Relaxed structures from a DFT study of an O vacancy in amorphous InGaZnO4

They can include metastable forms and reference structures, such as a clean host or a free molecule. Learned potentials proposed many of the starting structures, and made any amorphous part.

A periodic cell (Ga24In24O95Zn24), relaxed in r2SCAN:
167
Lattice="12.9591 0 0 0 12.9591 0 0 0 12.9591" pbc="T T T"
O 7.545 0.619 0.129
O 10.436 0.626 0.231
O 3.369 5.723 0.247
Zn 1.176 10.194 0.179
In 5.417 6.042 0.294
Zn 11.27 9.803 0.506
In 10.335 2.652 0.602
Zn 8.741 8.236 0.776
In 12.026 6.921 0.945
O 0.439 0.94 1.139
O 7.642 6.699 1.12
O 2.762 9.703 1.142
Zn 11.828 12.72 1.159
O 9.546 4.443 1.264
O 12.635 10.954 1.296
O 10.46 8.325 1.521
In 4.343 11.044 1.539
In 2.533 4.308 1.562
O 6.043 9.578 1.629
O 8.882 11.463 1.634
O 3.47 12.921 1.613
O 6.681 2.57 1.679
Ga 7.094 0.813 1.954
O 3.993 2.927 2.038
Zn 1.632 12.638 2.117
O 5.608 5.361 2.243
O 0.802 7.047 2.229
Ga 7.312 10.792 2.269
O 0.633 3.981 2.387
O 6.145 12.264 2.4
O 10.969 2.52 2.625
In 2.253 8.412 2.649
Ga 5.587 3.57 2.744
Ga 3.672 1.329 2.837
O 11.468 5.981 2.916
Ga 7.592 6.263 2.954
O 4.116 7.718 3.045
In 12.922 2.079 3.069
O 8.48 0.914 3.153
Ga 12.555 10.89 3.235
Zn 9.792 12.414 3.248
O 11.665 12.521 3.176
In 10.143 4.324 3.319
Ga 0.374 5.587 3.26
O 1.406 11.188 3.348
O 1.928 1.266 3.497
O 2.837 5.233 3.523
Zn 10.603 7.839 3.61
O 8.102 4.615 3.67
Ga 4.551 6.051 3.825
O 4.195 10.717 3.787
In 5.495 9.032 3.88
O 7.397 9.996 3.886
O 11.873 9.364 3.951
O 5.055 1.313 4.089
O 6.305 6.984 4.115
O 8.781 7.317 4.061
O 5.331 4.143 4.503
Zn 5.071 12.336 4.485
O 1.928 8.873 4.679
Ga 2.438 10.804 4.924
In 8.004 0.981 5.109
O 12.92 1.735 5.143
O 0.519 5.465 5.077
O 9.344 12.009 5.189
Zn 7.156 4.469 5.322
Ga 1.737 1.161 5.444
O 10.834 4.051 5.37
O 3.056 12.611 5.388
Ga 7.493 7.66 5.52
In 2.439 4.768 5.602
O 11.277 7.213 5.587
Zn 7.97 10.637 5.567
O 4.016 6.324 5.706
In 12.873 8.921 5.773
O 6.659 12.398 5.795
In 4.849 2.536 5.943
O 2.738 2.708 5.868
Ga 11.834 5.472 5.928
O 0.657 10.914 5.944
O 7.059 2.612 6.039
O 6.052 8.878 6.004
Zn 11.434 2.298 6.207
In 3.021 8.094 6.372
O 9.576 1.43 6.549
O 7.108 6.034 6.546
O 8.674 8.909 6.455
O 3.428 10.171 6.597
Ga 10.239 7.987 6.914
Ga 9.934 12.52 6.863
O 1.136 7.959 7.186
O 1.379 0.375 7.257
O 11.382 9.372 7.283
O 4.745 4.232 7.415
Ga 5.347 6.014 7.353
Ga 0.161 11.878 7.368
O 4.746 1.055 7.495
In 3.383 12.209 7.457
Ga 6.258 12.849 7.573
O 11.554 12.786 7.596
Zn 8.156 2.391 7.677
O 2.069 5.14 7.684
O 12.163 5.481 7.722
O 4.341 7.488 8.01
In 5.331 9.464 7.981
O 8.789 11.658 8.032
O 12.427 2.462 8.118
O 9.624 6.84 8.194
O 5.286 11.502 8.264
Zn 8.104 5.667 8.403
Zn 8.586 9.732 8.356
Zn 1.384 1.738 8.635
Ga 3.323 4.225 8.64
In 0.813 6.569 8.648
O 7.215 0.973 8.675
O 8.389 3.807 8.876
Ga 12.199 4.084 8.87
O 6.272 5.96 9.128
Zn 11.851 9.545 9.148
O 0.07 11.078 9.094
Zn 11.655 0.97 9.236
O 7.026 9.035 9.164
O 2.895 2.594 9.319
O 2.67 12.303 9.378
Zn 8.59 12.915 9.596
In 5.059 1.907 9.665
O 9.912 1.38 9.829
O 12.283 7.708 9.828
O 4.153 9.48 9.848
O 9.919 9.284 9.863
O 10.831 4.408 10.097
In 4.019 7.444 10.149
Ga 9.457 3.13 10.2
O 0.457 4.69 10.15
O 3.878 5.2 10.178
In 10.318 7.041 10.173
Zn 5.853 4.392 10.287
Zn 6.994 7.524 10.326
Ga 1.095 12.029 10.281
O 0.341 0.811 10.436
O 1.988 7.079 10.41
O 5.016 0.187 10.793
O 8.467 6.413 10.818
In 3.921 11.321 10.758
Ga 9.036 10.146 11.223
O 8.18 11.848 11.188
Zn 0.51 7.688 11.434
In 2.208 5.098 11.524
Ga 12.068 4.826 11.62
O 1.876 11.302 11.74
O 5.484 7.546 11.756
O 8.869 3.188 11.942
Zn 6.368 12.519 11.921
O 6.531 4.594 12.192
O 10.781 6.166 12.203
O 7.952 9.088 12.244
In 0.686 1.919 12.259
O 11.959 3.13 12.332
O 10.313 10.934 12.291
O 0.393 5.878 12.519
O 5.173 11.005 12.468
O 2.108 3.306 12.604
In 8.662 5.349 12.596
Zn 6.009 9.255 12.596
Zn 7.096 2.769 12.74
O 12.813 8.71 12.832
Ga 9.127 12.353 12.893

A periodic cell (Ga24In24O95Zn24), relaxed in HSE06:
167
Lattice="12.9591 0 0 0 12.9591 0 0 0 12.9591" pbc="T T T"
O 7.522 0.622 0.135
O 3.374 5.705 0.23
Zn 1.184 10.184 0.175
O 10.416 0.63 0.259
In 5.415 6.022 0.275
Zn 11.293 9.807 0.498
In 10.352 2.652 0.595
Zn 8.753 8.224 0.769
In 12.043 6.931 0.935
O 0.434 0.951 1.143
O 7.664 6.688 1.127
O 2.747 9.707 1.179
Zn 11.826 12.728 1.175
O 9.545 4.421 1.254
O 12.651 10.957 1.298
O 10.479 8.321 1.503
In 4.326 11.041 1.548
In 2.546 4.311 1.551
O 6.016 9.595 1.637
O 8.842 11.474 1.639
O 3.459 12.912 1.625
O 6.676 2.575 1.689
Ga 7.094 0.821 1.962
O 3.988 2.922 2.022
Zn 1.623 12.647 2.139
O 5.587 5.368 2.225
O 0.807 7.054 2.23
Ga 7.276 10.807 2.274
O 0.659 3.992 2.379
O 6.128 12.284 2.402
O 11.003 2.541 2.609
Ga 5.569 3.583 2.727
In 2.255 8.406 2.668
Ga 3.67 1.331 2.832
O 11.477 5.976 2.894
Ga 7.613 6.286 2.959
In 12.945 2.11 3.07
O 4.11 7.732 3.078
O 8.466 0.915 3.173
Ga 0.377 5.591 3.247
Ga 12.549 10.882 3.231
O 11.635 12.488 3.169
In 10.16 4.324 3.302
Zn 9.767 12.399 3.257
O 1.386 11.209 3.379
O 1.932 1.279 3.497
O 2.853 5.227 3.517
Zn 10.613 7.84 3.606
O 8.141 4.653 3.676
Ga 4.556 6.058 3.822
O 4.192 10.72 3.794
In 5.484 9.04 3.899
O 7.365 10.016 3.889
O 11.883 9.362 3.967
O 5.029 1.316 4.096
O 6.307 6.984 4.105
O 8.775 7.36 4.057
O 5.339 4.139 4.489
Zn 5.074 12.34 4.484
O 1.922 8.877 4.682
Ga 2.43 10.803 4.933
In 8.006 0.978 5.121
O 12.931 1.735 5.129
O 0.528 5.453 5.059
O 9.346 12.003 5.204
O 10.856 4.05 5.349
Zn 7.157 4.463 5.299
Ga 1.747 1.169 5.444
O 3.044 12.608 5.401
Ga 7.487 7.66 5.519
In 2.445 4.776 5.594
O 11.275 7.199 5.588
Zn 7.999 10.62 5.558
O 4.006 6.331 5.704
In 12.874 8.929 5.785
O 6.663 12.419 5.794
In 4.85 2.54 5.938
O 2.746 2.722 5.855
Ga 11.85 5.466 5.918
O 7.057 2.609 6.031
O 6.049 8.863 6.007
O 0.666 10.9 5.981
Zn 11.44 2.294 6.195
In 3.021 8.095 6.372
O 9.572 1.422 6.542
O 7.107 6.032 6.536
O 8.676 8.894 6.465
O 3.423 10.159 6.593
Ga 10.241 7.967 6.913
Ga 9.935 12.521 6.871
O 1.139 7.938 7.169
O 1.383 0.383 7.26
O 11.383 9.345 7.287
O 4.744 4.241 7.407
Ga 5.355 6.016 7.355
Ga 0.165 11.894 7.378
O 4.738 1.061 7.492
In 3.382 12.197 7.452
O 11.56 12.802 7.581
Ga 6.24 12.86 7.562
Zn 8.142 2.381 7.679
O 2.071 5.14 7.675
O 12.174 5.472 7.712
O 4.348 7.488 8.011
In 5.337 9.457 7.984
O 8.829 11.641 8.05
O 12.429 2.47 8.132
O 9.626 6.844 8.213
O 5.281 11.492 8.216
Zn 8.114 5.65 8.378
Zn 8.593 9.719 8.369
Zn 1.377 1.753 8.629
Ga 3.327 4.232 8.63
In 0.814 6.566 8.636
O 7.224 0.95 8.659
O 8.421 3.799 8.862
Ga 12.2 4.092 8.873
O 6.29 5.95 9.12
Zn 11.843 9.548 9.148
O 0.044 11.1 9.104
Zn 11.659 0.971 9.239
O 7.022 9.025 9.158
O 2.893 2.604 9.306
O 2.665 12.264 9.363
Zn 8.595 12.906 9.596
In 5.028 1.897 9.677
O 9.917 1.374 9.839
O 12.273 7.7 9.816
O 9.914 9.285 9.894
O 4.169 9.477 9.852
O 10.841 4.391 10.103
O 0.457 4.702 10.148
In 4.007 7.45 10.143
Ga 9.465 3.122 10.2
O 3.869 5.21 10.169
In 10.312 7.056 10.186
Zn 5.847 4.388 10.282
Zn 6.987 7.509 10.319
Ga 1.095 12.03 10.28
O 1.988 7.08 10.39
O 0.351 0.808 10.46
O 5.004 0.165 10.774
In 3.905 11.307 10.762
O 8.479 6.445 10.864
Ga 9.032 10.154 11.247
O 8.179 11.854 11.204
Zn 0.494 7.667 11.415
In 2.207 5.097 11.515
Ga 12.073 4.825 11.618
O 1.878 11.283 11.724
O 5.468 7.537 11.755
O 8.874 3.191 11.938
Zn 6.349 12.509 11.924
O 6.537 4.591 12.192
O 10.798 6.163 12.199
In 0.687 1.923 12.271
O 11.97 3.132 12.335
O 7.945 9.112 12.271
O 10.301 10.941 12.316
O 0.399 5.879 12.513
O 5.146 11.001 12.473
O 2.099 3.312 12.591
In 8.669 5.338 12.601
Zn 6 9.253 12.603
Zn 7.103 2.766 12.748
O 12.823 8.707 12.817
Ga 9.111 12.361 12.907
